Relaxed structures from a DFT study of the gas-phase reaction Si(CH3)3(OCH3) + Si(O)(OSiH3)2 → Si(CH3)3(OSi(OCH3)(OSiH3)2); second reactant: a molecular model of a silanone, surface modeled: silica

They can include metastable forms and fragments. Learned potentials proposed many of the starting structures.

A free molecule (4 C, 18 H, 4 O and 4 Si atoms, singlet), relaxed in ωB97X-D3(BJ):
30
pbc="F F F"
C -0.99 -0.734 -3.192
H -1.369 -1.77 -3.221
H -0.311 -0.583 -4.044
H -1.842 -0.041 -3.287
O -0.265 -0.489 -1.996
Si -0.951 -0.606 -0.526
O -2.244 0.38 -0.468
Si -3.045 1.138 0.747
H -3.369 0.178 1.835
H -2.211 2.234 1.306
H -4.297 1.706 0.191
O -1.458 -2.125 -0.236
Si -0.876 -3.32 0.731
H -1.121 -2.997 2.159
H -1.587 -4.573 0.378
H 0.583 -3.502 0.516
O 0.141 -0.203 0.589
Si 1.463 0.81 0.631
C 2.887 -0.062 -0.191
H 2.635 -0.296 -1.237
H 3.795 0.563 -0.186
H 3.12 -1.007 0.324
C 1.812 1.144 2.429
H 0.951 1.633 2.912
H 2.019 0.207 2.97
H 2.687 1.804 2.544
C 1.029 2.38 -0.275
H 0.781 2.163 -1.326
H 0.161 2.877 0.187
H 1.872 3.089 -0.263

The reactants' complex (4 C, 18 H, 4 O and 4 Si atoms, singlet), relaxed in ωB97X-D3(BJ):
30
pbc="F F F"
C 1.859 -0.469 0.948
H 2.54 -0.752 0.134
H 2.282 0.351 1.539
H 1.67 -1.335 1.593
O 0.59 -0.054 0.396
Si 0.358 1.416 -0.558
C 0.174 0.936 -2.334
H -0.792 0.437 -2.49
H 0.982 0.256 -2.646
H 0.231 1.838 -2.966
C 1.973 2.325 -0.317
H 1.915 3.258 -0.901
H 2.847 1.766 -0.685
H 2.152 2.612 0.731
C -1.022 2.387 0.194
H -1.053 3.391 -0.262
H -0.868 2.513 1.277
H -1.977 1.873 0.026
O -1.853 -0.514 -0.447
Si -0.768 -1.237 0.356
O 0.015 -2.539 -0.25
Si -0.213 -3.281 -1.702
H 0.742 -4.418 -1.763
H 0.084 -2.348 -2.819
H -1.599 -3.79 -1.833
O -0.936 -1.529 1.955
Si -2.086 -0.911 2.962
H -3.436 -1.409 2.608
H -1.739 -1.348 4.338
H -2.073 0.575 2.914
